Relaxed point defects in GeAs2Se4 (R-3m)

Each is one defect in a periodic cell, named by the atoms that it adds and removes. Nearby atoms may have rearranged, and its site needn't be the most stable one. Unless it was free, the lattice is the bulk crystal's, which may come from another functional.

Cu in place of one Ge atom (As14CuGe6Se28, charge -1), loosely relaxed in r2SCAN+rVV10:
49
Lattice="-9.5497 -3.3081 0 -7.6398 6.6162 0 -1.9099 -1.1027 -12.5644" pbc="T T T"
Ge -5.732 -0.996 -12.536
Ge -15.278 2.25 -12.539
Cu -11.432 -4.187 -12.343
Se -9.523 3.479 -11.17
Se -7.62 -0.074 -10.969
Se -11.448 -0.045 -10.978
Se -9.507 -3.403 -10.908
Se -15.268 -0.077 -10.892
Se -3.803 -0.05 -10.906
Se -13.342 3.233 -10.926
As -7.634 -2.073 -9.319
As -11.483 -2.083 -9.15
As -17.09 1.256 -9.207
As -13.321 1.265 -9.208
As -11.447 4.658 -9.188
As -5.698 1.23 -9.135
As -9.519 1.245 -9.048
Se -9.469 -1.064 -7.831
Se -5.633 -1.129 -7.792
Se -15.232 2.183 -7.801
Se -9.476 5.566 -7.795
Se -13.333 -1.149 -7.742
Se -11.383 2.149 -7.727
Se -7.631 2.15 -7.682
Se -9.611 -3.398 -4.815
Se -11.445 -0.096 -4.78
Se -7.634 -0.13 -4.809
Se -3.855 -0.087 -4.765
Se -13.512 3.193 -4.797
Se -9.631 3.225 -4.784
Se -5.758 3.178 -4.825
As -7.631 -2.136 -3.421
As -9.675 1.183 -3.374
As -5.733 1.16 -3.428
As -7.751 4.532 -3.431
As -11.48 -2.044 -3.307
As -13.582 1.239 -3.35
As -11.412 4.579 -3.269
Se -9.541 5.436 -1.684
Se -5.734 -1.202 -1.593
Se -15.32 2.15 -1.602
Se -11.465 2.106 -1.635
Se -7.644 2.115 -1.592
Se -3.815 2.114 -1.621
Se -9.568 -1.31 -1.499
Ge -7.683 0.079 -0.051
Ge -11.406 0.073 -0.025
Ge -9.49 3.371 -0.014
Ge -5.786 3.426 -0.004
